Relaxed surfaces of ZrCo2Si2 (I4/mmm)

Miller indices refer to the conventional cell with roughly a = 3.8 Å, c = 9.6 Å. A slab's termination, or an adsorbate's site, needn't be the most stable one. Unless it was free, the lattice is the bulk crystal's, which may come from another functional.

A (103) slab (6 Co, 6 Si and 3 Zr atoms), relaxed in RPBE:
15
Lattice="3.7661 0 0 -1.883 7.456 0 0 0 21.1448" pbc="T T F"
Si 0 6.733 7.685
Co 1.883 1.577 7.772
Si 0 2.552 8.302
Zr 1.883 4.749 8.361
Co 0 0.135 8.661
Co 0 6.203 9.964
Si 0 3.928 10.297
Zr 1.883 1.749 10.572
Si 1.883 7.027 10.848
Co 1.883 4.751 11.181
Co 0 3.363 12.483
Si 0 0.947 12.842
Zr 0 6.205 12.784
Co 1.883 1.921 13.373
Si 1.883 4.221 13.46

A (103) slab with C added as an adsorbate (1 C, 12 Co, 12 Si and 6 Zr atoms), relaxed in RPBE with the first 16 atoms held:
31
Lattice="7.5321 0 0 -1.883 7.456 0 0 0 21.1448" pbc="T T F"
Si 0 6.733 6.435
Si 3.766 6.733 6.435
Co 1.883 1.577 6.522
Co 5.649 1.577 6.522
Si 0 2.552 7.052
Si 3.766 2.552 7.052
Zr 1.883 4.749 7.111
Zr 5.649 4.749 7.111
Co 0 0.135 7.411
Co 3.766 0.135 7.411
Co 0 6.203 8.714
Co 3.766 6.203 8.714
Si 0 3.928 9.047
Si 3.766 3.928 9.047
Zr 1.883 1.749 9.322
Zr 5.649 1.749 9.322
Si 5.65 7 9.556
Si 1.882 7.057 9.625
Co 5.655 4.743 9.954
Co 1.876 4.767 9.95
Co 3.765 3.354 11.266
Co 0.001 3.525 11.304
Si -0.002 0.814 11.518
Zr 0.029 6.28 11.574
Zr 3.738 6.289 11.57
Si 3.769 1.062 11.664
Si 1.949 4.356 12.246
Si 5.58 4.377 12.243
Co 1.737 2.042 12.251
Co 5.796 2.055 12.251
C 0 2.276 12.768

A (103) slab with C added as an adsorbate (1 C, 12 Co, 12 Si and 6 Zr atoms), relaxed in RPBE with the first 16 atoms held:
31
Lattice="7.5321 0 0 -1.883 7.456 0 0 0 21.1448" pbc="T T F"
Si 0 6.733 6.435
Si 3.766 6.733 6.435
Co 1.883 1.577 6.522
Co 5.649 1.577 6.522
Si 0 2.552 7.052
Si 3.766 2.552 7.052
Zr 1.883 4.749 7.111
Zr 5.649 4.749 7.111
Co 0 0.135 7.411
Co 3.766 0.135 7.411
Co 0 6.203 8.714
Co 3.766 6.203 8.714
Si 0 3.928 9.047
Si 3.766 3.928 9.047
Zr 1.883 1.749 9.322
Zr 5.649 1.749 9.322
Si 5.651 7.031 9.572
Si 1.881 7.075 9.604
Co 5.652 4.741 9.913
Co 1.876 4.768 9.908
Co 0.011 3.366 11.242
Co 3.728 3.382 11.238
Si 0.018 1.055 11.552
Zr -0.114 6.249 11.593
Zr 3.861 6.24 11.594
Co 5.52 1.857 11.991
Co 2.01 1.932 12.102
Si 5.646 4.177 12.201
Si 1.857 4.315 12.206
Si 3.756 0.564 12.39
C 1.875 6.157 12.664
